Relaxed crystal structures

Y2Ge2Te5 (P-3m1), relaxed in r2SCAN+D4:
{"group": "P-3m1", "cell": {"a": 4.309, "c": 17.484}, "sites": [["Te", "1a", 0, 0, 0], ["Ge", "2d", "1/3", "2/3", 0.0952], ["Te", "2d", "2/3", "1/3", 0.1934], ["Y", "2c", 0, 0, 0.3107], ["Te", "2d", "1/3", "2/3", 0.4025]]}

Th2HfTe6 (R-3), relaxed in r2SCAN+D4:
{"group": "R-3", "cell": {"a": 7.54, "c": 20.579}, "sites": [["Hf", "3a", 0, 0, 0], ["Th", "6c", 0, 0, 0.3326], ["Te", "18f", 0.3098, -0.0018, 0.0847]]}

Y4Th3Te12 (Cm), relaxed in r2SCAN+D4:
{"group": "Cm", "cell": {"a": 7.666, "b": 13.265, "c": 14.23, "beta": 100.32}, "sites": [["Y", "2a", 0, 0, 0], ["Te", "2a", 0.7138, 0, 0.1341], ["Te", "4b", 0.7117, 0.3359, 0.1344], ["Y", "2a", 0.4207, 0, 0.2656], ["Th", "4b", 0.4219, 0.3328, 0.2693], ["Te", "2a", 0.1346, 0, 0.3904], ["Te", "4b", 0.1264, 0.3369, 0.3904], ["Te", "2a", 0.2909, 0, 0.8846], ["Te", "4b", 0.2974, 0.3342, 0.8851], ["Th", "2a", 0.5811, 0, 0.7468], ["Y", "4b", 0.5817, 0.3342, 0.7514], ["Te", "2a", 0.8809, 0, 0.6301], ["Te", "4b", 0.8726, 0.3293, 0.6326]]}

YCuThTe4 (P2/m), relaxed in r2SCAN+D4:
{"group": "P2/m", "cell": {"a": 7.576, "b": 4.4, "c": 13.861, "beta": 89.14}, "sites": [["Cu", "2m", 0.8452, 0, 0.0694], ["Y", "2n", 0.0018, 0.5, 0.2514], ["Th", "2m", 0.5098, 0, 0.2566], ["Te", "2m", 0.1749, 0, 0.1203], ["Te", "2n", 0.6756, 0.5, 0.1144], ["Te", "2m", 0.8418, 0, 0.3766], ["Te", "2n", 0.3295, 0.5, 0.3786]]}

YAgThTe4 (P2/m), relaxed in r2SCAN+D4:
{"group": "P2/m", "cell": {"a": 7.678, "b": 4.48, "c": 14.208, "beta": 89.48}, "sites": [["Ag", "2m", 0.8391, 0, 0.0626], ["Y", "2n", -0.0013, 0.5, 0.2558], ["Th", "2m", 0.5064, 0, 0.2687], ["Te", "2m", 0.1798, 0, 0.1343], ["Te", "2n", 0.6573, 0.5, 0.1302], ["Te", "2m", 0.8458, 0, 0.3773], ["Te", "2n", 0.3239, 0.5, 0.3825]]}

YAgThTe4 (P31m), relaxed in r2SCAN+D4:
{"group": "P31m", "cell": {"a": 7.75, "c": 14.257}, "sites": [["Ag", "3c", 0.3217, 0, 0.4352], ["Te", "3c", 0.6593, 0, 0.3577], ["Te", "3c", 0.3304, 0, 0.6277], ["Th", "1a", 0, 0, 0.2285], ["Y", "2b", "1/3", "2/3", 0.2239], ["Te", "3c", 0.335, 0, 0.1124], ["Y", "1a", 0, 0, 0.7518], ["Th", "2b", "1/3", "2/3", 0.755], ["Te", "3c", 0.6721, 0, 0.873]]}

YAgThTe4 (P21/m), relaxed in r2SCAN+D4:
{"group": "P2_1/m", "cell": {"a": 7.668, "b": 4.472, "c": 14.22, "beta": 90.03}, "sites": [["Ag", "2e", 0.088, 0.75, 0.0633], ["Te", "2e", 0.4302, 0.75, 0.1288], ["Te", "2e", 0.8972, 0.25, 0.1354], ["Y", "2e", 0.7425, 0.75, 0.2694], ["Th", "2e", 0.254, 0.25, 0.2569], ["Te", "2e", 0.0818, 0.75, 0.3782], ["Te", "2e", 0.5826, 0.25, 0.3823]]}

YAgTe2 (P-3m1), relaxed in r2SCAN+rVV10:
{"group": "P-3m1", "cell": {"a": 4.438, "c": 14.422}, "sites": [["Ag", "2d", "2/3", "1/3", 0.0529], ["Te", "2d", "1/3", "2/3", 0.1441], ["Y", "2c", 0, 0, 0.2781], ["Te", "2d", "2/3", "1/3", 0.3842]]}

YThAsTe2 (P21/m), relaxed in r2SCAN+rVV10:
{"group": "P2_1/m", "cell": {"a": 7.434, "b": 4.323, "c": 10.57, "beta": 103.45}, "sites": [["As", "2e", 0.7503, 0.75, -0.0011], ["Th", "2e", 0.1445, 0.75, 0.1729], ["Y", "2e", 0.6375, 0.25, 0.1668], ["Te", "2e", 0.5392, 0.75, 0.3379], ["Te", "2e", 0.0236, 0.25, 0.3432]]}

YAgHfTe4 (P2/m), relaxed in r2SCAN+rVV10:
{"group": "P2/m", "cell": {"a": 7.359, "b": 4.189, "c": 14.032, "beta": 90.93}, "sites": [["Ag", "2m", 0.8348, 0, 0.06], ["Y", "2n", -0.0115, 0.5, 0.2568], ["Hf", "2m", 0.5064, 0, 0.274], ["Te", "2m", 0.1875, 0, 0.1373], ["Te", "2n", 0.6262, 0.5, 0.1376], ["Te", "2m", 0.8212, 0, 0.3856], ["Te", "2n", 0.3407, 0.5, 0.3815]]}

NdAgThTe4 (P2/m), relaxed in r2SCAN+rVV10:
{"group": "P2/m", "cell": {"a": 7.762, "b": 4.519, "c": 14.091, "beta": 89.54}, "sites": [["Ag", "2m", 0.8417, 0, 0.0703], ["Nd", "2n", -0.0017, 0.5, 0.2571], ["Th", "2m", 0.5054, 0, 0.2669], ["Te", "2m", 0.1849, 0, 0.1295], ["Te", "2n", 0.6521, 0.5, 0.1271], ["Te", "2m", 0.8352, 0, 0.3821], ["Te", "2n", 0.3328, 0.5, 0.3836]]}

YAgTh2Te6 (C2/m), relaxed in r2SCAN+D4:
{"group": "C2/m", "cell": {"a": 7.757, "b": 13.394, "c": 14.133, "beta": 90.37}, "sites": [["Ag", "4i", 0.6574, 0, 0.0659], ["Te", "4i", 0.3162, 0, 0.1328], ["Te", "8j", 0.3331, 0.3306, 0.1288], ["Y", "4i", -0.0118, 0, 0.2582], ["Th", "8j", -0.0003, 0.3314, 0.2596], ["Te", "4i", 0.6657, 0, 0.3802], ["Te", "8j", 0.6641, 0.3376, 0.3792]]}
